Relaxed structures from a DFT study of interstitial H near the interface of amorphous Al2O3 on amorphous InGaZn4O7

They can include metastable forms and reference structures, such as a clean host or a free molecule. Learned potentials proposed many of the starting structures, and made any amorphous part.

A periodic cell (Al104Ga22HIn22O310Zn88, charge +1), relaxed in HSE06:
547
Lattice="11 11 0 -11 11 0 0 0 25.5228" pbc="T T T"
Zn 3.573 4.39 0.03
Al -7.377 12.348 0.01
Al 3.622 12.345 0.033
Zn 3.569 15.387 0.045
Zn 0.56 1.342 0.17
O -2.443 7.745 0.159
Zn 0.558 12.341 0.161
O -5.479 14.891 0.163
O 5.524 14.901 0.173
O -2.437 18.764 0.173
Al -0.303 4.587 0.336
Al -0.31 15.587 0.32
Zn 2.249 6.969 0.365
Zn -0.483 7.9 0.401
Zn -5.907 8.622 0.367
Zn 5.094 8.631 0.361
Zn 2.241 17.965 0.358
Zn -0.481 18.903 0.402
Ga -4.351 11.492 0.479
Ga 6.649 11.5 0.489
O -3.997 9.722 0.564
O 7.007 9.73 0.572
In -3.43 5.811 0.652
In -3.43 16.825 0.656
O -7.796 8.835 0.768
O 3.208 8.843 0.762
O 3.026 5.61 1.429
O -4.984 7.181 1.42
O 6.016 7.206 1.42
Zn -2.38 13.297 1.4
Zn 8.612 13.312 1.396
O 2.989 16.607 1.432
O -7.034 12.879 1.665
O 3.962 12.872 1.688
O -0.567 1.568 1.811
O -0.561 12.557 1.803
O -3.228 4 2.059
O -0.112 4.48 2.121
O 0.896 7.591 2.086
In -3.249 8.437 2.092
In 7.749 8.452 2.111
O -4.135 12.36 2.085
O 6.878 12.37 2.087
O -3.241 14.972 2.053
O -0.134 15.482 2.101
O 0.871 18.603 2.083
In -5.286 14.192 2.257
In 5.718 14.205 2.285
Zn 4.488 6.51 2.398
Zn 4.465 17.507 2.382
O -2.36 17.573 2.545
Zn 1.396 5.689 2.576
O -2.297 6.599 2.558
Zn -8.62 8.899 2.607
Zn 2.374 8.9 2.589
Zn 1.353 16.698 2.577
Zn -0.287 10.897 2.755
Zn 10.693 10.903 2.753
O -1.457 9.355 2.915
O -9.317 10.711 2.993
O 1.696 10.695 3.034
Ga -7.925 11.982 3.017
Ga 3.073 11.981 3.046
O -1.457 20.352 2.97
Zn 0.335 13.799 3.142
Zn 0.35 2.792 3.152
O 4.827 15.862 3.345
O -6.082 15.882 3.359
Zn -0.51 7.678 3.5
Zn -0.489 18.697 3.518
In -2.047 4.828 3.637
O -7.198 7.903 3.62
O 3.813 7.929 3.609
O -4.04 9.551 3.624
In -2.068 15.814 3.62
O 6.99 9.58 3.657
O 2.201 2.457 3.792
O -6.606 10.985 3.798
O 4.424 11.037 3.841
Zn -4.69 11.582 3.791
O 2.182 13.451 3.813
Zn 6.355 11.669 3.857
Zn 5.271 9.003 4.384
O -5.517 13.494 4.359
O 5.657 13.535 4.356
O 2.005 5.457 4.452
Zn -5.714 8.933 4.454
O 1.863 16.49 4.482
Ga -2.346 9.99 4.562
Ga 8.678 10.022 4.614
O -0.813 14.383 4.636
O -0.773 3.399 4.693
In 3.479 3.847 4.677
In 3.336 14.927 4.689
O 0.941 8.39 4.837
O -0.711 11.135 4.753
O 10.309 11.188 4.76
O 0.989 19.469 4.798
Zn -5.256 5.713 4.852
Zn -5.155 16.681 4.883
O -1.006 6.305 5.025
Zn -9.875 10.437 5.03
O -1.093 17.396 5.028
Zn 2.622 7.322 5.059
Zn 1.067 10.342 5.087
Zn 2.614 18.305 5.083
O -3.411 5.04 5.274
O -3.321 11.426 5.289
O -3.362 15.896 5.342
O 7.71 11.436 5.363
O 6.442 7.336 5.581
O -4.655 7.372 5.568
In 0.417 4.833 5.733
Zn -6.688 11.537 5.673
Zn 4.266 11.476 5.729
O -2.062 8.624 5.767
In 0.261 15.83 5.832
Zn -1.561 1.572 5.921
Ga -2.872 6.866 5.898
Zn -1.582 12.498 5.91
Ga -2.783 17.938 5.933
O -2.023 19.726 5.909
O -6.261 15.563 6.149
O 4.625 15.631 6.098
O 5.12 9.747 6.166
O -5.873 9.807 6.192
O 2.408 11.194 6.203
O -8.547 11.274 6.161
In -4.523 14.154 6.155
In 6.456 14.227 6.18
In -0.123 19.106 6.536
In -0.228 7.929 6.556
O 1.853 3.595 6.665
O 1.791 14.603 6.682
O 3.263 7.722 6.829
O -7.677 7.781 6.816
Zn 6.645 10.832 6.898
Zn -4.326 10.876 6.909
H -2.107 15.424 6.898
Zn 1.529 1.674 7.012
O -5.65 12.514 7.048
O 5.358 12.468 7.027
Zn 1.544 12.672 6.995
Zn 5.317 8.139 7.181
Zn -5.63 8.175 7.23
O -2.903 13.239 7.206
O 8.191 13.461 7.153
O 0.713 17.36 7.339
O 0.589 6.155 7.419
Zn -8.149 9.647 7.394
O -1.265 15.426 7.377
Zn 2.775 9.575 7.451
O -0.266 12.356 7.535
O -0.283 1.509 7.594
O 0.789 9.341 7.593
O 0.858 20.512 7.587
O -2.268 6.909 7.723
O -2.33 17.928 7.815
Zn 4.774 5.079 8.016
Zn 4.685 16.122 7.987
Zn 2.36 6.797 8.244
O 6.265 15.061 8.186
Zn 2.43 17.87 8.237
O -4.48 15.194 8.279
O -4.212 9.683 8.44
O 6.75 9.698 8.448
Zn -1.303 2.887 8.542
Ga 1.987 3.844 8.526
O -5.402 6.774 8.543
O 5.511 6.824 8.547
Zn -1.16 13.771 8.485
Ga 1.943 14.855 8.539
Zn 0.1 10.773 8.636
Zn -6.785 12.185 8.586
Zn 4.219 12.207 8.585
Zn -0.632 16.836 8.727
Zn 0.079 21.886 8.655
Zn -3.683 5.654 8.826
Zn -4.03 13.391 8.831
Zn 6.992 13.382 8.804
Zn -3.731 16.86 8.811
O -7.13 10.307 8.936
O 3.831 10.317 8.929
O -8.455 13.121 8.906
O 2.527 13.141 8.911
Zn -0.733 5.747 8.953
O 3.172 5.098 9.108
In -2.646 8.531 9.097
O 3.099 16.131 9.12
In 8.305 8.606 9.159
O -2.2 4.495 9.349
O 0.418 4.04 9.426
O 0.326 15.05 9.412
O -1.5 10.174 9.667
O 9.54 10.158 9.693
O 2.428 7.693 9.905
O 5.68 12.425 9.939
O -5.324 12.452 9.937
O 2.416 18.722 9.91
Zn -5.265 10.256 10.09
Zn 5.68 10.279 10.085
O 8.562 13.065 10.085
O -2.363 13.235 10.067
O -0.536 7.152 10.276
O -9.819 10.98 10.286
O 1.188 10.963 10.263
O -0.538 17.977 10.28
O -3.449 7.151 10.41
Zn -5.463 7.299 10.405
Zn 5.459 7.315 10.405
O -3.473 18.088 10.377
In -8.137 9.623 10.687
In 2.847 9.615 10.7
Ga -2.381 11.447 10.758
Ga 8.569 11.392 10.815
In -8.88 12.709 10.993
In 2.148 12.693 10.999
Ga -2.575 3.71 11.109
Ga 1.104 7.265 11.073
Ga 1.1 18.243 11.06
Zn 3.456 5.117 11.231
Zn 3.467 16.112 11.242
O -6.203 8.882 11.255
O 4.767 8.882 11.273
O 7.212 10.332 11.311
Zn 0.393 4.413 11.392
Zn -0.22 9.976 11.402
O -3.808 10.561 11.377
Ga -5.68 13.417 11.445
Ga 5.408 13.495 11.402
O -4.453 14.832 11.432
O 6.607 14.917 11.359
Zn 0.359 15.401 11.358
Zn -0.208 20.997 11.403
O -7.343 14.189 11.515
O 3.705 14.189 11.502
Ga -2.689 14.447 11.467
Zn -2.015 7.003 11.734
O -1.53 15.822 11.71
Zn -2.042 17.946 11.704
O -7.518 11.336 11.823
O 3.48 11.32 11.837
O -1.407 4.966 11.851
O -6.058 6.163 11.946
O 4.939 6.154 11.945
O 1.199 8.819 12.046
O 1.176 19.802 12.023
O 1.703 5.77 12.067
O -1.131 11.537 12.07
O 1.68 16.743 12.052
O 0.691 2.663 12.156
O 9.759 11.413 12.194
O 0.754 13.691 12.182
O -1.592 8.734 12.635
O -1.608 19.629 12.62
Zn -4.531 5.322 12.784
Zn -4.591 16.293 12.827
O -2.539 2.662 12.892
Zn -6.277 7.866 12.986
Zn 4.734 7.871 12.999
Zn 7.755 9.601 13.018
Zn -3.274 9.651 13.006
O -2.584 13.477 13.046
Ga -0.831 1.972 13.124
O 5.651 12.633 13.124
O -5.439 12.61 13.191
Ga -0.76 12.977 13.18
Al 4.144 11.532 13.426
Al -6.953 11.519 13.453
O -3 6.279 13.605
O -3 17.219 13.579
Zn 0.022 8.595 13.698
Zn 0.009 19.579 13.671
Zn -1.342 5.303 13.804
Zn -1.33 16.287 13.751
O 3.013 7.537 13.89
O 2.984 18.529 13.87
Al 2.006 6.079 14.039
Al 1.982 17.06 14.02
O 6.364 8.321 14.105
O -4.65 8.378 14.087
Ga 7.118 13.442 14.119
Zn -6.728 14.232 14.125
Zn 4.325 14.266 14.106
Zn 1.521 2.722 14.162
O 2.724 4.437 14.244
O 0.223 6.693 14.241
Ga -3.981 13.329 14.233
Zn 1.621 13.672 14.157
O 2.727 15.426 14.225
O 0.179 17.654 14.178
O 4.244 9.976 14.342
O -7.883 12.655 14.303
O 3.236 12.655 14.321
O 6.185 15.085 14.34
O 0.16 1.257 14.434
O -0.451 3.767 14.408
O -6.803 9.979 14.363
O 0.253 12.223 14.436
O -0.524 14.706 14.364
O -4.822 15.039 14.367
O 7.22 10.642 14.606
O -3.801 10.694 14.621
O 1.219 20.622 14.834
O 1.247 9.624 14.862
Al -3.448 7.343 14.974
Al -8.168 8.897 14.959
Al 2.865 8.92 14.96
Al -3.409 18.304 14.959
Al -5.22 9.785 15.259
Al 5.807 9.759 15.259
Al -10.643 11.003 15.56
Al 0.377 10.988 15.594
O -3.226 12.872 15.85
O 7.793 12.897 15.769
O -1.912 18.806 15.813
O -1.98 7.844 15.851
O 1.747 16.992 15.937
O 4.348 5.686 16.019
O 1.825 6.014 15.991
O -1.288 10.426 15.976
O 9.704 10.417 15.962
Al -2.883 11.165 16.029
Al 8.122 11.19 15.987
O 4.308 16.703 16.007
Al 0.118 17.724 16.017
Al -0.237 3.797 16.126
Al 0.2 6.721 16.064
Al -0.262 14.773 16.091
Al 2.923 15.467 16.139
Al -5.109 15.772 16.076
Al 5.875 15.793 16.065
Al 2.951 4.445 16.16
O -4.239 6.401 16.204
O -6.417 14.23 16.179
O 1.473 14.257 16.241
O 4.599 14.264 16.174
O -4.165 17.368 16.22
O 1.489 3.266 16.275
O -0.939 16.408 16.545
O -0.886 5.44 16.605
O -7.842 8.387 16.599
O 3.189 8.408 16.603
O -5.676 11.169 16.569
O 5.338 11.163 16.556
O -4.646 8.909 16.694
O 6.393 8.901 16.7
O -3.603 4.181 16.974
Al -1.275 8.961 16.983
O -3.63 15.154 17.004
Al -1.273 19.963 16.968
O 0.331 8.196 17.074
O -10.101 11.546 17.058
O 0.9 11.547 17.09
Al 4.843 12.789 17.109
O 0.319 19.177 17.068
Al -6.164 12.78 17.15
O -1.156 13.882 17.247
O -1.163 2.903 17.251
Al 3.514 6.494 17.415
Al 3.519 17.498 17.427
Al 1.613 2 17.538
Al 1.617 13.012 17.53
Al 7.957 13.553 17.524
Al -2.47 16.366 17.534
Al -2.428 5.355 17.564
Al -3.045 13.548 17.566
O 7.736 11.018 17.729
Al -4.583 7.45 17.781
Al 6.422 7.462 17.797
Al 1.924 8.648 17.843
O -3.272 10.977 17.762
Al 1.901 19.634 17.844
O 3.066 4.732 17.939
O 3.286 12.538 17.933
O 3.033 15.742 17.92
Al -4.931 10.235 17.988
Al 6.084 10.252 17.98
O -7.724 12.529 17.959
O -4.837 13.334 18.239
O 6.171 13.348 18.203
O -5.97 6.537 18.434
O 5.03 6.554 18.433
O -3.217 6.597 18.551
O 2.42 7.192 18.631
O -3.216 17.605 18.561
O 2.421 18.191 18.638
O -1.508 9.43 18.679
O -1.526 20.429 18.664
O -8.797 10.03 18.835
O 2.222 10.034 18.841
O 1.087 2.944 18.928
O 1.094 13.952 18.921
Al -0.805 3.074 19.11
O -1.829 4.579 19.116
O -5.037 8.804 19.07
O 5.97 8.822 19.07
O -2.204 12.892 19.094
O 8.788 12.902 19.084
Al -0.799 14.077 19.099
O -1.84 15.574 19.087
Al 8.937 11.143 19.236
Al 3.328 11.345 19.245
O -5.921 11.122 19.33
Al -2.059 11.131 19.253
O 5.088 11.14 19.321
Al -7.681 11.325 19.255
Al 2.507 4.186 19.491
Al 2.503 15.192 19.483
Al -5.267 14.105 19.743
Al 5.74 14.102 19.718
O -4.545 4.694 20.059
O 1.139 5.292 20.078
Al -5.809 5.929 20.084
Al 5.192 5.938 20.081
O 0.735 8.409 20.148
Al -0.99 8.507 20.073
O -7.061 14.113 20.112
O 3.943 14.117 20.095
O -4.548 15.697 20.06
O 1.135 16.293 20.078
Al -2.817 16.627 20.149
O 0.725 19.409 20.141
Al -1.002 19.506 20.06
Al -2.826 5.632 20.157
Al 2.033 6.956 20.339
O -0.326 11.248 20.266
O 10.668 11.25 20.257
Al 2.027 17.955 20.342
Al -9.829 10.142 20.422
Al 1.184 10.145 20.422
O -1.684 7.009 20.465
O -1.67 17.998 20.462
O 3.573 5.583 20.638
Al -5.96 8.639 20.571
Al 5.041 8.647 20.568
O -3.247 10.802 20.565
O 7.752 10.808 20.552
O 3.57 16.579 20.637
O -8.561 11.413 20.789
O 2.445 11.426 20.783
O -0.468 3.024 20.945
Al -4.898 11.344 20.866
Al 6.103 11.349 20.86
O -0.466 14.026 20.938
O -7.687 8.331 20.978
O 3.316 8.333 20.977
O 5.899 13.072 21.142
O -5.143 7.155 21.189
O 5.859 7.164 21.186
O -5.107 13.065 21.158
Al 0.572 4.354 21.424
Al 0.572 15.355 21.425
O -1.484 20.186 21.64
Al -0.255 1.422 21.666
O -1.471 9.191 21.653
O -5.702 9.982 21.659
O 5.297 9.99 21.654
Al -0.254 12.425 21.667
Al 4.252 13.636 21.839
Al -6.759 13.633 21.854
O 2.193 3.758 22.042
O -2.619 5.548 22.026
O 2.192 14.757 22.041
O -2.626 16.548 22.018
O 1.84 6.639 22.139
O 1.838 17.637 22.14
Al -1.971 7.295 22.192
Al -2.593 10.483 22.231
Al 8.405 10.487 22.22
Al -1.972 18.296 22.186
O -10.06 10.078 22.355
O 0.955 10.074 22.357
Al 3.288 5.337 22.507
O -1.764 12.126 22.522
O 9.234 12.126 22.517
Al 3.286 16.332 22.508
Al -8.657 11.317 22.58
Al 2.352 11.321 22.574
Al -8.018 8.063 22.747
Al 2.983 8.067 22.745
O -7.05 12.144 22.773
O 3.959 12.151 22.764
O -6.286 15.081 22.819
O 4.715 15.079 22.817
O 1.064 1.618 22.931
O 1.068 12.616 22.931
O -0.208 4.809 22.963
O -3.368 7.937 23
O 7.637 7.93 23.01
O -4.162 11.319 22.992
O 6.837 11.326 22.982
O -0.215 15.817 22.957
Al -5.023 7.213 23.078
Al 5.98 7.218 23.079
O -6.785 6.821 23.159
O 4.218 6.826 23.158
Al -2.04 4.583 23.343
O -0.56 7.49 23.271
Al -2.046 15.587 23.337
O -0.562 18.494 23.267
Al -0.381 9.308 23.361
Al -5.934 10.557 23.38
Al 5.069 10.568 23.378
O -3.443 14.382 23.395
O 7.558 14.382 23.399
Al -0.387 20.31 23.363
O -7.745 9.841 23.477
O 3.261 9.847 23.478
Al -3.102 12.661 23.537
Al 7.899 12.661 23.536
Al 0.821 17.355 23.646
Al 0.828 6.355 23.651
Al 1.644 3.272 23.765
Al 1.653 14.267 23.767
O -2.034 9.942 23.895
O 8.963 9.947 23.886
Al -4.956 15.219 23.998
Al 6.041 15.216 24.001
O 2.282 5.093 24.083
O -5.247 8.859 24.084
O 5.76 8.87 24.082
O 2.281 16.089 24.084
O -4.457 5.876 24.204
O 1.946 7.865 24.216
O -4.46 16.879 24.21
O 1.94 18.866 24.215
Al -3.302 8.884 24.545
Al 7.701 8.889 24.549
O -7.984 13.739 24.748
O 3.017 13.735 24.761
Al -8.878 9.567 24.996
Al 2.124 9.57 24.991
O 0.399 3.169 25.094
O -1.917 4.736 25.125
O 0.302 9.534 25.073
O -5.951 11.405 25.07
O 5.051 11.414 25.073
O 0.393 14.168 25.081
O -1.925 15.745 25.117
O 0.3 20.539 25.073
O -2.982 12.471 25.259
O 8.022 12.471 25.257
O 0.352 6.152 25.418
O 0.346 17.154 25.41
O -8.821 11.319 25.486
O 2.178 11.317 25.496
